Relaxed surfaces of GeBe2S4 (I-4)

Miller indices refer to the conventional cell with roughly a = 5.0 Å, c = 9.6 Å. A slab's termination, or an adsorbate's site, needn't be the most stable one. Unless it was free, the lattice is the bulk crystal's, which may come from another functional.

A (112) slab (8 Be, 4 Ge and 16 S atoms), relaxed in r2SCAN+rVV10 with the first 14 atoms held:
28
Lattice="6.0726 0 0 0 6.9749 0 0 0 23.2164" pbc="T T F"
S 4.171 0.005 9.823
S 0.999 1.809 9.813
S 1.004 5.166 9.805
S 4.097 3.483 9.93
Ge 2.067 0 10.556
Be 5.103 1.744 10.556
Be 2.067 3.487 10.556
S 5.074 1.679 12.66
S 2.169 3.492 12.678
S 5.069 5.296 12.668
S 2.094 6.97 12.785
Be 0.064 0 13.411
Ge 0.064 3.487 13.411
Be 3.1 5.231 13.411
S 5.95 4.169 6.632
S 3.433 1.648 6.678
S 5.892 6.29 6.678
S 2.943 5.285 6.918
Ge 4.001 3.467 7.684
Be 4.071 6.912 7.681
Be 1.172 5.29 7.82
S 3.083 5.069 15.504
S 0.167 6.881 15.483
S 0.049 3.401 15.66
Be 1.074 1.622 15.827
Be 4.05 3.332 15.77
S 3.045 1.662 16.114
Ge 4.282 6.652 16.797

A (110) slab (16 Be, 8 Ge and 32 S atoms), relaxed in r2SCAN+rVV10:
56
Lattice="6.9749 0 0 0 9.9427 0 0 0 27.9798" pbc="T T F"
S 0.733 8.842 6.924
S 2.867 8.888 6.977
Be 1.869 7.316 7.653
S 1.752 5.441 7.995
S 5.191 1.106 8.152
Ge 3.94 4.336 8.478
S 5.38 6.299 8.692
Ge 0.031 0.138 8.805
Be 3.471 0.105 8.767
S 1.831 1.479 8.781
Be 0.089 5.233 9.088
Be 5.254 7.473 10.416
S 3.515 8.683 10.371
S 0.005 3.724 10.476
S 0.039 8.676 10.533
Be 1.803 2.586 10.574
S 3.507 3.71 10.671
Be 0.017 0.009 12.246
Ge 3.489 0.011 12.224
S 1.681 1.31 12.249
S 5.312 1.298 12.231
Be 3.489 5.028 12.242
S 1.788 6.316 12.244
S 5.161 6.354 12.217
Ge 6.942 5.028 12.29
S 3.497 3.715 13.932
S 0.008 8.659 13.924
Be 5.224 2.512 13.975
Be 1.751 7.484 14.005
S 3.478 8.686 14.048
S 6.967 3.688 14.056
Ge 0.033 0.057 15.69
Be 3.486 0.057 15.738
S 5.187 1.345 15.736
Be 6.958 4.981 15.734
S 1.663 6.27 15.749
S 5.294 6.282 15.731
S 1.814 1.383 15.763
Ge 3.486 4.983 15.756
S 3.468 8.681 17.309
S 6.936 3.704 17.447
Be 5.172 7.557 17.406
S 6.97 8.695 17.504
Be 1.721 2.501 17.564
S 3.46 3.712 17.609
Be 6.886 0.261 18.892
Be 3.504 5.077 19.213
Ge 6.944 5.109 19.175
S 5.144 6.45 19.199
S 1.595 1.328 19.288
Ge 3.034 9.308 19.502
S 1.784 6.077 19.828
S 5.223 0.469 19.985
Be 5.106 2.345 20.327
S 4.108 3.916 21.003
S 6.242 3.87 21.056

A (112) slab (8 Be, 4 Ge and 16 S atoms), relaxed in r2SCAN+rVV10 with the first 7 atoms held:
28
Lattice="6.0726 0 0 0 6.9749 0 0 0 25.4446" pbc="T T F"
S 5.074 1.679 12.66
S 2.169 3.492 12.678
S 5.069 5.296 12.668
S 2.094 6.97 12.785
Be 0.064 0 13.411
Ge 0.064 3.487 13.411
Be 3.1 5.231 13.411
S 3.358 1.724 6.684
S 0.117 3.781 6.775
S 3.045 5.348 6.929
Ge 4.219 3.492 7.659
Be 3.65 0.152 7.821
Be 1.291 4.905 7.846
S 4.165 0.021 9.814
S 0.995 1.785 9.754
S 0.996 5.165 9.837
S 4.099 3.502 9.924
Be 5.095 1.782 10.54
Be 2.082 3.458 10.541
Ge 2.068 0.006 10.572
S 3.068 5.101 15.505
S 0.182 6.889 15.481
S 0.073 3.437 15.671
Be 1.06 1.647 15.892
Be 4.091 3.396 15.872
S 3.058 1.698 16.023
Ge 4.258 6.722 16.616
S 4.526 6.363 18.602

A (103) slab (8 Be, 4 Ge and 16 S atoms), relaxed in r2SCAN+rVV10 with the first 12 atoms held:
28
Lattice="4.932 0 0 -2.466 8.9132 0 0 0 24.317" pbc="T T F"
Be 2.466 3.499 10.121
S 1.282 5.213 10.537
Be 2.466 6.932 10.809
S 1.19 8.575 11.131
Ge 0 1.452 11.496
S 3.65 3.237 11.865
S -1.19 6.61 12.452
Be 0 8.318 12.872
S 1.282 1.119 13.288
Be 2.466 2.838 13.56
S 1.19 4.481 13.882
Ge 2.466 6.272 14.247
S 1.161 6.007 6.93
S 3.918 0.527 7.35
Be 2.106 7.64 7.726
Be -0.209 1.955 8.329
S 3.641 3.718 8.382
Ge 0 5.547 8.668
S -1.276 7.346 9.166
S 1.31 1.754 9.745
S 1.238 8.103 14.646
S 3.75 2.494 15.216
Be 0.025 4.276 15.649
Be -0.165 7.735 16.019
S -1.198 5.972 16.113
Ge 2.132 2.188 16.654
S 1.584 0.225 17.284
S 1.014 3.797 17.458
